Relaxed structures from a DFT study of interstitial vanadium inside the layer in free-standing monolayer 2H-WS2

They can include metastable forms and reference structures, such as a clean host or a free molecule. Learned potentials proposed many of the starting structures, and made any amorphous part.

A slab (S72VW36, charge -1), relaxed in HSE06:
109
Lattice="18.9535 0 0 -9.4768 16.4142 0 0 0 19" pbc="T T F"
S 0 2.168 7.744
S -7.599 15.33 7.743
S 7.601 15.331 7.744
S 3.165 1.827 7.975
S 6.326 1.827 7.964
S 9.477 1.825 7.969
S 12.628 1.826 7.965
S 15.789 1.827 7.976
S -1.6 4.618 7.964
S 1.601 4.618 7.964
S 4.745 4.565 7.965
S 7.9 4.561 7.97
S 11.054 4.561 7.969
S 14.209 4.565 7.965
S -3.16 7.312 7.964
S 0.001 7.32 7.961
S 3.162 7.312 7.965
S 6.319 7.294 7.97
S 9.477 7.292 7.97
S 12.635 7.294 7.969
S -4.724 10.02 7.964
S -1.574 10.033 7.965
S 1.576 10.033 7.966
S 4.726 10.02 7.965
S 7.896 10.022 7.965
S 11.058 10.022 7.965
S -6.277 12.719 7.962
S 6.279 12.719 7.964
S -3.137 12.754 7.96
S 0.001 12.761 7.965
S 3.139 12.754 7.961
S 9.477 12.76 7.975
S -4.677 15.491 7.962
S -1.563 15.496 7.963
S 1.565 15.496 7.964
S 4.678 15.491 7.964
W 0.002 0 8.458
W 4.743 2.738 9.518
W 7.9 2.737 9.526
W 11.055 2.737 9.526
W 14.212 2.738 9.519
W -1.572 2.789 9.508
W 1.572 2.789 9.508
W -3.17 5.497 9.523
W 0.001 5.508 9.521
W 3.171 5.497 9.523
W 6.321 5.472 9.527
W 9.477 5.471 9.528
W 12.633 5.472 9.526
W -4.736 8.208 9.527
W -1.578 8.218 9.526
W 1.579 8.218 9.527
W 4.738 8.208 9.528
W 7.898 8.204 9.527
W 11.056 8.204 9.526
W -6.301 10.92 9.522
W -3.148 10.938 9.525
W 0.001 10.943 9.527
W 3.15 10.938 9.527
W 6.302 10.92 9.523
W 9.477 10.938 9.519
W -7.847 13.658 9.507
W -4.706 13.66 9.519
W -1.57 13.672 9.525
W 1.571 13.672 9.526
W 4.707 13.66 9.52
W 7.849 13.658 9.508
W -6.275 16.381 9.507
W -3.13 16.411 9.521
W 0.001 16.412 9.526
W 3.132 16.411 9.522
W 6.277 16.382 9.508
V 0.002 0 10.571
S 3.15 1.818 11.044
S 15.804 1.819 11.045
S 9.478 12.777 11.044
S 6.319 1.825 11.08
S 9.477 1.825 11.084
S 12.636 1.825 11.081
S -1.596 4.601 11.07
S 1.596 4.601 11.07
S 4.74 4.558 11.081
S 7.898 4.559 11.085
S 11.056 4.56 11.085
S 14.214 4.559 11.081
S -3.16 7.308 11.087
S 0 7.313 11.088
S 3.161 7.307 11.087
S 6.319 7.294 11.085
S 9.477 7.294 11.085
S 12.635 7.295 11.085
S -4.728 10.024 11.086
S -1.575 10.033 11.088
S 1.576 10.033 11.089
S 4.729 10.024 11.087
S 7.899 10.03 11.081
S 11.056 10.03 11.081
S -6.289 12.732 11.069
S 6.291 12.732 11.07
S -3.143 12.758 11.087
S 0 12.763 11.088
S 3.144 12.758 11.088
S -4.694 15.496 11.069
S -1.568 15.497 11.086
S 1.569 15.497 11.086
S 4.695 15.496 11.07
S 0 2.12 11.257
S -7.64 15.354 11.257
S 7.643 15.355 11.257

A slab (S72VW36, charge -2, net moment 1 μB), relaxed in r2SCAN+rVV10:
109
Lattice="19.0199 0 0 -9.5099 16.4717 0 0 0 19" pbc="T T F"
S 0 2.164 7.722
S -7.636 15.388 7.723
S 7.628 15.384 7.718
S 3.167 1.827 7.984
S 6.343 1.83 7.968
S 9.507 1.83 7.976
S 12.672 1.83 7.966
S 15.85 1.826 7.983
S -1.608 4.628 7.967
S 1.605 4.628 7.967
S 4.758 4.576 7.968
S 7.925 4.574 7.973
S 11.091 4.574 7.972
S 14.258 4.577 7.966
S -3.174 7.334 7.968
S -0.002 7.342 7.967
S 3.17 7.333 7.969
S 6.34 7.316 7.975
S 9.508 7.316 7.972
S 12.676 7.317 7.975
S -4.745 10.055 7.969
S -1.583 10.066 7.972
S 1.578 10.066 7.972
S 4.74 10.054 7.968
S 7.922 10.058 7.966
S 11.094 10.058 7.966
S -6.305 12.763 7.968
S -3.152 12.798 7.969
S -0.003 12.804 7.972
S 3.146 12.797 7.967
S 6.299 12.761 7.966
S 9.507 12.812 7.983
S -4.698 15.546 7.969
S -1.574 15.548 7.97
S 1.568 15.548 7.969
S 4.692 15.545 7.966
W 9.504 16.468 8.423
W 4.76 2.747 9.526
W 7.919 2.746 9.534
W 11.097 2.746 9.533
W 14.256 2.747 9.524
W -1.559 2.789 9.512
W 1.556 2.789 9.513
W -0.002 5.517 9.526
W 3.181 5.511 9.53
W 6.339 5.483 9.533
W 9.508 5.488 9.534
W 12.678 5.483 9.532
W 15.835 5.511 9.528
W -4.752 8.236 9.534
W -1.59 8.244 9.534
W 1.585 8.243 9.534
W 4.748 8.236 9.534
W 7.927 8.235 9.532
W 11.089 8.236 9.532
W -3.165 10.972 9.535
W -0.003 10.979 9.536
W 3.16 10.971 9.534
W 6.324 10.955 9.528
W 9.508 10.971 9.524
W 12.691 10.956 9.529
W -7.873 13.725 9.513
W -4.732 13.71 9.528
W -1.578 13.721 9.536
W 1.572 13.721 9.534
W 4.726 13.709 9.526
W 7.866 13.725 9.512
W -6.315 16.423 9.514
W 6.311 16.42 9.512
W -3.146 16.47 9.531
W -0.002 16.464 9.535
W 3.14 16.469 9.529
V 9.504 16.467 10.568
S 15.864 1.817 11.047
S 9.506 12.828 11.048
S 3.152 1.819 11.05
S 6.335 1.83 11.093
S 9.508 1.832 11.092
S 12.681 1.83 11.091
S -1.604 4.609 11.078
S 1.6 4.61 11.079
S 4.753 4.57 11.092
S 7.924 4.574 11.095
S 11.093 4.573 11.094
S 14.263 4.57 11.091
S -3.173 7.328 11.096
S -0.002 7.334 11.097
S 3.169 7.328 11.097
S 6.341 7.317 11.092
S 9.508 7.318 11.094
S 12.675 7.317 11.091
S -4.75 10.057 11.097
S -1.585 10.065 11.099
S 1.58 10.065 11.098
S 4.745 10.057 11.096
S 7.926 10.065 11.091
S 11.089 10.065 11.091
S -6.32 12.776 11.079
S -3.159 12.801 11.098
S -0.002 12.806 11.099
S 3.154 12.801 11.097
S 6.313 12.775 11.078
S -4.717 15.551 11.081
S -1.578 15.551 11.098
S 1.574 15.55 11.097
S 4.711 15.55 11.078
S -0.002 2.107 11.28
S -7.685 15.415 11.28
S 7.676 15.412 11.282

A slab (S72VW36, charge -2, net moment 3 μB), relaxed in r2SCAN+rVV10:
109
Lattice="19.0199 0 0 -9.5099 16.4717 0 0 0 19" pbc="T T F"
S 7.768 15.465 7.595
S 14.242 4.564 7.74
S -3.168 7.334 7.714
S 12.654 7.305 7.732
S -4.742 10.06 7.714
S -1.565 10.077 7.733
S 11.074 10.051 7.74
S 9.468 1.826 7.811
S 12.661 1.824 7.78
S 15.869 1.855 7.79
S 0.002 1.969 7.795
S 7.878 4.548 7.825
S -1.585 4.591 7.791
S 1.588 4.573 7.843
S 11.056 4.557 7.773
S 0.015 7.327 7.763
S 3.174 7.306 7.808
S 6.316 7.285 7.811
S 9.475 7.295 7.774
S 1.599 10.068 7.766
S 4.755 10.054 7.785
S 7.911 10.052 7.78
S -6.326 12.802 7.791
S -3.157 12.82 7.763
S 0.01 12.821 7.766
S 3.17 12.81 7.77
S 6.328 12.783 7.764
S 9.542 12.814 7.79
S -7.803 15.487 7.796
S -4.755 15.56 7.843
S -1.595 15.566 7.808
S 1.575 15.561 7.785
S 4.725 15.559 7.764
S 6.272 1.83 7.87
S 4.721 4.516 7.87
S 3.088 1.782 7.985
W 9.441 16.431 8.969
W 11.078 2.739 9.348
W 14.252 2.753 9.324
W 12.663 5.484 9.307
W 15.814 5.528 9.29
W 7.912 8.223 9.348
W 11.082 8.224 9.307
W 14.26 8.232 9.275
W -1.589 8.253 9.296
W 1.581 8.253 9.341
W 12.695 10.93 9.291
W -3.157 10.968 9.296
W 0.007 10.984 9.318
W 3.173 10.985 9.339
W 6.334 10.976 9.344
W 9.511 10.965 9.324
W -1.571 13.713 9.341
W 1.591 13.726 9.339
W 4.754 13.725 9.326
W 7.911 13.745 9.296
W 6.35 16.448 9.296
W 3.163 16.468 9.343
W 7.896 2.731 9.4
W -1.589 2.806 9.41
W -0.007 5.535 9.363
W 3.156 5.504 9.402
W 6.313 5.471 9.4
W 9.489 5.477 9.352
W 4.749 8.242 9.364
W -7.874 13.692 9.411
W -4.719 13.697 9.364
W -3.165 16.452 9.402
W 0.003 16.463 9.364
W 4.706 2.716 9.469
W 1.49 2.838 9.509
W -6.307 16.342 9.509
S -3.19 7.348 10.85
S -4.74 10.033 10.85
S 8.083 15.647 10.788
S 9.513 1.82 10.932
S 12.681 1.833 10.898
S 15.827 1.814 10.887
S 7.921 4.573 10.945
S 11.095 4.578 10.896
S 14.25 4.591 10.87
S -1.668 4.698 10.891
S 6.334 7.327 10.932
S 9.512 7.318 10.896
S 12.68 7.32 10.854
S -0.026 7.373 10.898
S 3.157 7.36 10.93
S 11.101 10.044 10.87
S -1.585 10.065 10.867
S 1.58 10.082 10.896
S 4.752 10.081 10.915
S 7.929 10.064 10.898
S -6.275 12.677 10.892
S -3.137 12.761 10.898
S 0.013 12.798 10.896
S 3.18 12.816 10.899
S 6.353 12.83 10.889
S 9.485 12.798 10.888
S -1.557 15.525 10.93
S 1.598 15.546 10.914
S 4.779 15.557 10.888
S 3.045 1.758 11.048
S 6.33 1.806 10.989
S 4.729 4.578 10.989
S 1.565 4.699 10.992
S -4.657 15.476 10.993
V 0.716 0.413 11.105
S -0.163 2.424 11.404
S -7.492 15.118 11.405

A slab (S72VW36, charge -2, net moment 1 μB), relaxed in r2SCAN+rVV10:
109
Lattice="19.0199 0 0 -9.5099 16.4717 0 0 0 19" pbc="T T F"
S -0.002 2.167 7.72
S -7.634 15.386 7.72
S 7.63 15.385 7.72
S 3.167 1.828 7.984
S 6.344 1.831 7.968
S 9.508 1.831 7.976
S 12.673 1.831 7.968
S 15.85 1.827 7.984
S -1.609 4.63 7.968
S 1.605 4.63 7.967
S 4.758 4.577 7.968
S 7.925 4.575 7.974
S 11.092 4.575 7.974
S 14.258 4.577 7.968
S -3.174 7.334 7.97
S -0.002 7.343 7.968
S 3.17 7.334 7.97
S 6.341 7.317 7.976
S 9.508 7.317 7.974
S 12.676 7.317 7.976
S -4.744 10.055 7.97
S -1.583 10.067 7.973
S 1.579 10.066 7.973
S 4.741 10.055 7.97
S 7.923 10.058 7.968
S 11.094 10.058 7.968
S -6.304 12.762 7.968
S -3.151 12.798 7.968
S -0.002 12.805 7.973
S 3.147 12.798 7.968
S 6.3 12.762 7.967
S 9.508 12.811 7.984
S -4.697 15.546 7.968
S -1.572 15.549 7.97
S 1.569 15.549 7.97
S 4.693 15.545 7.968
W 9.507 16.47 8.419
W 4.76 2.747 9.525
W 7.919 2.746 9.534
W 11.097 2.746 9.534
W 14.257 2.747 9.525
W -1.558 2.79 9.513
W 1.555 2.79 9.512
W -0.001 5.518 9.527
W 3.182 5.512 9.53
W 6.339 5.484 9.534
W 9.508 5.489 9.535
W 12.678 5.484 9.534
W 15.835 5.512 9.53
W -4.752 8.237 9.535
W -1.589 8.244 9.535
W 1.586 8.244 9.535
W 4.749 8.237 9.535
W 7.928 8.236 9.534
W 11.089 8.236 9.534
W -3.164 10.972 9.535
W -0.002 10.979 9.537
W 3.161 10.972 9.535
W 6.325 10.956 9.53
W 9.508 10.972 9.525
W 12.691 10.956 9.53
W -7.872 13.726 9.513
W -4.731 13.71 9.528
W -1.577 13.722 9.535
W 1.573 13.722 9.535
W 4.728 13.71 9.527
W 7.868 13.725 9.513
W -6.315 16.422 9.513
W 6.311 16.422 9.513
W -3.145 16.47 9.53
W -0.002 16.464 9.535
W 3.142 16.47 9.53
V 9.507 16.469 10.563
S 3.152 1.819 11.048
S 15.865 1.819 11.048
S 9.508 12.829 11.048
S 6.335 1.83 11.092
S 9.508 1.832 11.093
S 12.681 1.83 11.093
S -1.603 4.61 11.079
S 1.6 4.61 11.079
S 4.753 4.57 11.092
S 7.923 4.574 11.096
S 11.093 4.574 11.096
S 14.263 4.57 11.093
S -3.173 7.328 11.098
S -0.002 7.334 11.098
S 3.17 7.328 11.097
S 6.341 7.317 11.093
S 9.508 7.319 11.095
S 12.675 7.317 11.093
S -4.749 10.058 11.098
S -1.584 10.066 11.1
S 1.581 10.065 11.099
S 4.746 10.058 11.098
S 7.926 10.066 11.092
S 11.09 10.066 11.093
S -6.319 12.777 11.079
S -3.158 12.802 11.098
S -0.002 12.807 11.1
S 3.155 12.802 11.098
S 6.315 12.776 11.079
S -4.717 15.551 11.079
S -1.578 15.551 11.098
S 1.574 15.551 11.098
S 4.713 15.551 11.079
S -0.001 2.108 11.28
S -7.684 15.415 11.28
S 7.68 15.415 11.28

A slab (S72VW36, net moment 1 μB), relaxed in r2SCAN+rVV10:
109
Lattice="19.0199 0 0 -9.5099 16.4717 0 0 0 19" pbc="T T F"
S 0.004 1.858 6.938
S 15.847 1.858 6.938
S -7.876 15.521 6.897
S 4.706 15.521 6.897
S 7.925 15.576 6.894
S 3.175 1.846 6.963
S 6.344 1.839 6.974
S 9.507 1.839 6.974
S 12.676 1.846 6.963
S -1.585 4.575 6.988
S 1.594 4.568 6.995
S 4.759 4.589 6.991
S 7.925 4.591 6.992
S 11.091 4.589 6.991
S 14.256 4.568 6.994
S -3.173 7.31 6.997
S 0.004 7.309 6.998
S 3.177 7.323 7
S 6.344 7.335 7.002
S 9.506 7.335 7.002
S 12.673 7.323 7
S -1.585 10.05 6.987
S -4.757 10.054 6.988
S 1.588 10.054 6.988
S 4.769 10.077 6.994
S 7.925 10.083 7
S 11.081 10.077 6.994
S -6.336 12.794 6.965
S -3.166 12.796 6.97
S -0.003 12.796 6.97
S 3.167 12.794 6.965
S 6.383 12.84 6.982
S 9.467 12.84 6.982
S -4.736 15.55 6.955
S 1.566 15.55 6.955
S -1.585 15.552 6.966
W -9.47 16.451 8.423
W 6.301 16.451 8.422
W 1.59 2.722 8.538
W 4.758 2.747 8.54
W 11.092 2.747 8.54
W 14.261 2.722 8.537
W 17.435 2.729 8.523
W 7.925 2.75 8.542
W -6.342 10.982 8.546
W -3.17 10.974 8.544
W 0 10.974 8.544
W 3.172 10.983 8.546
W -7.927 13.736 8.511
W -4.752 13.722 8.524
W -1.585 13.721 8.531
W 1.582 13.722 8.524
W 4.758 13.736 8.511
W 7.925 13.848 8.543
W -6.332 16.468 8.501
W -3.167 16.47 8.528
W -0.003 16.47 8.528
W 3.162 16.468 8.501
W 0.002 5.475 8.557
W 3.174 5.49 8.56
W 6.342 5.499 8.559
W 9.509 5.499 8.559
W 12.677 5.49 8.56
W 15.848 5.475 8.557
W -1.585 8.225 8.557
W 1.587 8.231 8.559
W 4.76 8.248 8.563
W 11.091 8.248 8.563
W 14.263 8.231 8.559
W 7.925 8.254 8.566
W 6.35 11.012 8.554
W 9.5 11.012 8.554
S -7.939 15.556 10.048
S 4.77 15.556 10.048
S -0.03 1.771 10.116
S 3.178 1.807 10.09
S 6.341 1.824 10.098
S 9.509 1.824 10.098
S 12.672 1.807 10.09
S 15.88 1.771 10.116
S -1.585 4.548 10.108
S 1.588 4.55 10.112
S 4.759 4.569 10.116
S 7.925 4.575 10.117
S 11.092 4.569 10.116
S 14.262 4.55 10.112
S -3.171 7.309 10.12
S 0.001 7.309 10.12
S 3.174 7.323 10.123
S 6.342 7.331 10.126
S 9.509 7.331 10.126
S 12.676 7.323 10.123
S -4.756 10.069 10.112
S -1.585 10.063 10.111
S 1.586 10.07 10.112
S 4.762 10.093 10.117
S 7.925 10.098 10.124
S 11.088 10.093 10.117
S -6.347 12.825 10.088
S -3.172 12.813 10.096
S 0.002 12.813 10.096
S 3.177 12.825 10.088
S 6.359 12.89 10.091
S 9.491 12.89 10.091
S -4.761 15.555 10.081
S -1.585 15.553 10.092
S 1.592 15.555 10.081
V 7.925 16.383 10.454
S 7.926 15.179 12.106

A slab (S72VW36, net moment 1 μB), relaxed in HSE06:
109
Lattice="18.9535 0 0 -9.4768 16.4142 0 0 0 19" pbc="T T F"
S -7.851 15.474 6.846
S 4.694 15.474 6.846
S 7.898 15.521 6.849
S 0.006 1.845 6.891
S 3.165 1.839 6.91
S 6.322 1.833 6.918
S 9.473 1.833 6.918
S 12.631 1.839 6.91
S 15.79 1.845 6.892
S -1.579 4.552 6.937
S 1.588 4.551 6.94
S 4.743 4.573 6.935
S 7.898 4.576 6.935
S 11.053 4.573 6.935
S 14.207 4.551 6.94
S -3.162 7.282 6.941
S 0.003 7.282 6.941
S 3.167 7.298 6.944
S 6.323 7.31 6.946
S 9.473 7.31 6.946
S 12.629 7.298 6.944
S -4.741 10.018 6.931
S -1.579 10.013 6.929
S 1.583 10.018 6.931
S 4.754 10.042 6.939
S 7.898 10.049 6.946
S 11.041 10.042 6.939
S -6.314 12.75 6.908
S -3.155 12.751 6.912
S -0.003 12.751 6.912
S 3.156 12.75 6.908
S 6.365 12.796 6.929
S 9.43 12.796 6.929
S -4.719 15.496 6.898
S -1.579 15.498 6.908
S 1.562 15.496 6.898
W -9.434 16.382 8.375
W -6.307 16.41 8.444
W 3.149 16.41 8.444
W 6.276 16.382 8.375
W 6.322 -0.002 8.466
W 9.474 -0.002 8.467
W 1.587 2.713 8.48
W 4.743 2.737 8.48
W 7.898 2.741 8.481
W 11.052 2.737 8.48
W 14.208 2.713 8.48
W 17.375 2.711 8.469
W 0.002 5.455 8.498
W 3.163 5.47 8.499
W 6.32 5.48 8.498
W 9.475 5.48 8.499
W 12.633 5.47 8.499
W 15.793 5.455 8.498
W -1.579 8.195 8.495
W 1.582 8.202 8.497
W 4.744 8.22 8.502
W 7.898 8.225 8.506
W 11.052 8.22 8.502
W 14.214 8.202 8.497
W -6.319 10.945 8.484
W -3.158 10.936 8.481
W 0 10.936 8.481
W 3.161 10.945 8.484
W 6.328 10.975 8.497
W 9.467 10.975 8.497
W -7.898 13.69 8.451
W -4.735 13.675 8.462
W -1.579 13.673 8.468
W 1.577 13.675 8.462
W 4.74 13.69 8.451
W 7.898 13.799 8.485
S -0.019 1.763 10.049
S 3.171 1.801 10.027
S 6.321 1.817 10.033
S 9.475 1.817 10.033
S 12.624 1.801 10.027
S 15.814 1.763 10.049
S -1.579 4.529 10.044
S 1.584 4.536 10.049
S 14.212 4.536 10.049
S -4.739 10.034 10.045
S -1.579 10.028 10.043
S 1.581 10.034 10.045
S -6.323 12.78 10.022
S -3.16 12.768 10.028
S 0.002 12.768 10.028
S 3.165 12.78 10.022
S 6.334 12.848 10.028
S 9.462 12.848 10.028
S -7.904 15.499 9.991
S -4.741 15.499 10.016
S -1.579 15.498 10.025
S 1.583 15.499 10.016
S 4.746 15.498 9.991
S 4.743 4.554 10.051
S 7.898 4.559 10.051
S 11.053 4.554 10.051
S -3.159 7.284 10.054
S 0.001 7.284 10.054
S 3.163 7.298 10.057
S 6.319 7.306 10.061
S 9.476 7.306 10.061
S 12.633 7.298 10.057
S 4.744 10.058 10.052
S 7.898 10.063 10.062
S 11.051 10.058 10.053
V 7.898 16.315 10.478
S 7.897 15.161 12.154

A slab (S72VW36, charge +2, net moment 3 μB), relaxed in rev-vdW-DF2:
109
Lattice="19.0394 0 0 -9.5197 16.4886 0 0 0 19" pbc="T T F"
S -0.001 2.188 7.743
S -7.627 15.395 7.744
S 7.628 15.397 7.746
S 3.191 1.844 7.971
S 6.363 1.842 7.965
S 9.52 1.837 7.97
S 12.676 1.842 7.965
S 15.847 1.844 7.971
S -1.616 4.647 7.964
S 1.616 4.646 7.964
S 4.776 4.59 7.965
S 7.939 4.584 7.971
S 11.1 4.584 7.971
S 14.263 4.59 7.965
S -3.18 7.346 7.968
S 3.18 7.346 7.969
S 6.35 7.326 7.97
S 9.52 7.322 7.971
S 12.689 7.327 7.97
S 0 7.352 7.966
S -4.748 10.063 7.968
S -1.583 10.079 7.971
S 1.583 10.079 7.971
S 4.749 10.063 7.969
S 7.933 10.058 7.965
S 11.106 10.058 7.965
S -6.305 12.767 7.964
S -3.154 12.814 7.966
S 0 12.821 7.971
S 3.154 12.814 7.966
S 6.305 12.767 7.964
S 9.52 12.803 7.971
S -4.689 15.566 7.964
S -1.569 15.57 7.969
S 1.569 15.571 7.969
S 4.689 15.567 7.965
W 0.002 0.002 8.361
W 6.376 0.009 9.544
W 12.663 0.009 9.545
W -1.591 2.802 9.526
W 1.59 2.801 9.527
W 4.774 2.757 9.541
W 7.939 2.754 9.549
W 11.1 2.754 9.549
W 14.265 2.757 9.54
W 0 5.526 9.541
W 3.195 5.519 9.545
W 6.354 5.5 9.55
W 12.685 5.5 9.549
W 15.844 5.519 9.544
W 7.934 8.237 9.549
W 11.105 8.237 9.549
W -1.588 8.253 9.55
W 1.588 8.253 9.55
W -3.167 10.988 9.55
W 6.339 10.963 9.545
W 9.52 10.976 9.54
W 12.701 10.963 9.544
W -7.89 13.711 9.526
W -4.735 13.727 9.541
W -1.579 13.739 9.55
W 4.735 13.727 9.541
W 7.891 13.711 9.527
W -6.299 16.466 9.526
W 6.299 16.468 9.527
W 9.52 0.006 9.55
W 9.52 5.497 9.551
W 4.765 8.242 9.55
W 14.275 8.242 9.55
W 0 10.993 9.552
W 3.167 10.988 9.55
W 1.579 13.739 9.55
V 0.002 0.003 10.601
S 3.175 1.834 11.09
S 6.354 1.841 11.125
S 9.52 1.838 11.13
S 12.685 1.841 11.125
S 15.863 1.835 11.09
S -1.611 4.625 11.11
S 1.611 4.624 11.111
S 4.771 4.583 11.125
S 7.937 4.583 11.13
S 11.103 4.583 11.13
S 14.269 4.583 11.125
S -3.179 7.34 11.129
S 0 7.342 11.129
S 3.178 7.34 11.129
S 6.351 7.326 11.13
S 9.52 7.325 11.13
S 12.689 7.327 11.13
S -4.753 10.067 11.128
S -1.585 10.078 11.131
S 1.585 10.078 11.131
S 4.754 10.067 11.129
S 7.937 10.066 11.125
S 11.103 10.066 11.125
S -6.321 12.782 11.11
S -3.162 12.819 11.128
S 0 12.823 11.131
S 3.162 12.819 11.129
S 6.322 12.783 11.111
S 9.52 12.821 11.09
S -4.711 15.572 11.11
S -1.575 15.573 11.129
S 1.575 15.573 11.129
S 4.711 15.573 11.111
S -0.001 2.12 11.257
S -7.686 15.429 11.255
S 7.687 15.431 11.255

A slab (S72VW36, charge +1, net moment 2 μB), relaxed in rev-vdW-DF2:
109
Lattice="19.0394 0 0 -9.5197 16.4886 0 0 0 19" pbc="T T F"
S -0.003 2.171 7.707
S -7.643 15.397 7.699
S 7.643 15.401 7.7
S 3.188 1.841 7.961
S 6.359 1.838 7.956
S 9.521 1.834 7.964
S 12.681 1.838 7.96
S 15.851 1.84 7.966
S -1.611 4.628 7.96
S 1.61 4.627 7.959
S 4.772 4.588 7.957
S 7.938 4.582 7.964
S 11.103 4.581 7.965
S 14.268 4.587 7.96
S -3.177 7.341 7.963
S 0 7.344 7.96
S 3.177 7.342 7.963
S 6.349 7.327 7.964
S 9.52 7.322 7.965
S 12.691 7.326 7.965
S -4.75 10.065 7.963
S -1.583 10.078 7.965
S 1.585 10.079 7.966
S 4.751 10.067 7.964
S 7.932 10.061 7.96
S 11.107 10.06 7.959
S -6.318 12.778 7.959
S -3.159 12.816 7.959
S 0.001 12.821 7.965
S 3.162 12.817 7.962
S 6.319 12.781 7.963
S 9.519 12.805 7.966
S -4.71 15.569 7.957
S -1.573 15.568 7.961
S 1.576 15.569 7.964
S 4.712 15.57 7.964
W 0.002 0 8.365
W 6.368 0.005 9.534
W 9.52 0.002 9.542
W 12.672 0.005 9.539
W -1.59 2.781 9.522
W 1.589 2.778 9.519
W 4.771 2.753 9.53
W 7.937 2.751 9.54
W 11.102 2.751 9.542
W 14.268 2.754 9.535
W 0 5.516 9.535
W 3.189 5.513 9.536
W 6.352 5.497 9.54
W 9.52 5.495 9.543
W 12.687 5.497 9.542
W 15.85 5.513 9.538
W 4.762 8.242 9.543
W 7.934 8.238 9.542
W 11.105 8.237 9.542
W 14.277 8.242 9.543
W -1.587 8.25 9.542
W 1.587 8.25 9.542
W -3.168 10.989 9.542
W 0 10.992 9.544
W 3.169 10.99 9.544
W 6.341 10.97 9.539
W 9.52 10.977 9.534
W 12.699 10.969 9.537
W -7.906 13.722 9.52
W -4.743 13.729 9.532
W -1.582 13.737 9.541
W 1.583 13.738 9.544
W 4.744 13.73 9.538
W 7.908 13.726 9.523
W -6.324 16.473 9.517
W 6.326 16.473 9.523
V -9.519 16.487 10.617
S 3.173 1.831 11.081
S 6.35 1.836 11.113
S 9.519 1.834 11.119
S 12.689 1.837 11.118
S 15.867 1.833 11.086
S -1.605 4.608 11.103
S 1.606 4.605 11.101
S 4.767 4.579 11.114
S 7.935 4.58 11.119
S 11.104 4.581 11.12
S 14.273 4.581 11.117
S -3.176 7.336 11.12
S 0 7.336 11.12
S 3.176 7.335 11.119
S 6.349 7.325 11.119
S 9.52 7.324 11.12
S 12.69 7.326 11.12
S -4.755 10.07 11.119
S -1.585 10.077 11.122
S 1.585 10.077 11.122
S 4.756 10.069 11.12
S 7.937 10.068 11.117
S 11.104 10.069 11.116
S -6.332 12.793 11.101
S -3.167 12.821 11.118
S 0 12.823 11.122
S 3.167 12.821 11.122
S 6.335 12.794 11.105
S 9.521 12.823 11.084
S -4.73 15.576 11.098
S -1.58 15.571 11.118
S 1.579 15.572 11.12
S 4.731 15.577 11.104
S 0 2.108 11.29
S -7.694 15.431 11.293
S 7.696 15.432 11.301

A slab (S72VW36, net moment 1 μB), relaxed in rev-vdW-DF2:
109
Lattice="19.0394 0 0 -9.5197 16.4886 0 0 0 19" pbc="T T F"
S 0.005 2.192 7.752
S -7.619 15.397 7.752
S 7.625 15.395 7.764
S 3.18 1.837 7.972
S 6.359 1.839 7.958
S 9.521 1.836 7.964
S 12.683 1.838 7.959
S 15.86 1.837 7.969
S 4.771 4.588 7.958
S 7.938 4.583 7.964
S 11.105 4.583 7.964
S 14.271 4.588 7.959
S -1.612 4.654 7.957
S 1.616 4.658 7.956
S -3.176 7.349 7.958
S 6.351 7.328 7.964
S 9.521 7.325 7.964
S 12.692 7.328 7.964
S 0.001 7.359 7.955
S 3.179 7.35 7.959
S -4.743 10.063 7.958
S -1.58 10.08 7.961
S 1.582 10.08 7.961
S 4.745 10.062 7.959
S 7.933 10.065 7.959
S 11.109 10.065 7.958
S -6.295 12.766 7.956
S -3.146 12.81 7.954
S 0.001 12.819 7.961
S 3.148 12.81 7.956
S 6.295 12.763 7.956
S 9.521 12.817 7.969
S -4.678 15.559 7.955
S -1.565 15.567 7.959
S 1.567 15.567 7.959
S 4.681 15.559 7.956
W 0.005 0.002 8.427
W 6.384 0.002 9.534
W 9.521 0.002 9.54
W 12.658 0 9.535
W -1.572 2.812 9.516
W 1.575 2.819 9.517
W 4.768 2.753 9.531
W 7.938 2.752 9.539
W 11.105 2.752 9.54
W 14.275 2.753 9.531
W -3.189 5.527 9.535
W 0.002 5.541 9.532
W 3.193 5.528 9.535
W 6.352 5.498 9.539
W 9.522 5.497 9.541
W 12.69 5.498 9.539
W -4.759 8.245 9.54
W 4.762 8.245 9.54
W 7.936 8.241 9.539
W 11.107 8.241 9.539
W -1.585 8.257 9.539
W 1.587 8.257 9.54
W -6.328 10.963 9.534
W -3.162 10.987 9.539
W 0.001 10.993 9.541
W 3.163 10.986 9.54
W 6.329 10.962 9.535
W 9.522 10.986 9.53
W -7.871 13.721 9.515
W -4.72 13.72 9.531
W -1.575 13.735 9.539
W 1.576 13.735 9.54
W 4.722 13.719 9.532
W 7.871 13.712 9.517
W -6.291 16.443 9.517
W 6.291 16.449 9.517
V 0.007 0.004 10.564
S 3.165 1.827 11.07
S 6.35 1.837 11.112
S 9.521 1.836 11.117
S 12.692 1.837 11.112
S 15.877 1.827 11.072
S -1.606 4.633 11.098
S 1.61 4.637 11.1
S 4.766 4.581 11.112
S 7.936 4.582 11.116
S 11.106 4.582 11.117
S 14.277 4.581 11.112
S -3.175 7.343 11.118
S 0.001 7.35 11.12
S 3.178 7.344 11.119
S 6.351 7.327 11.117
S 9.521 7.327 11.117
S 12.692 7.328 11.116
S -4.748 10.067 11.118
S -1.582 10.079 11.12
S 1.584 10.079 11.121
S 4.749 10.066 11.119
S 7.937 10.074 11.111
S 11.106 10.074 11.112
S -6.31 12.781 11.097
S -3.154 12.815 11.119
S 0 12.821 11.121
S 3.155 12.814 11.119
S 6.31 12.778 11.1
S 9.521 12.836 11.071
S -4.699 15.564 11.1
S -1.571 15.569 11.118
S 1.573 15.568 11.119
S 4.702 15.564 11.1
S 0.005 2.133 11.248
S -7.67 15.426 11.248
S 7.679 15.426 11.237
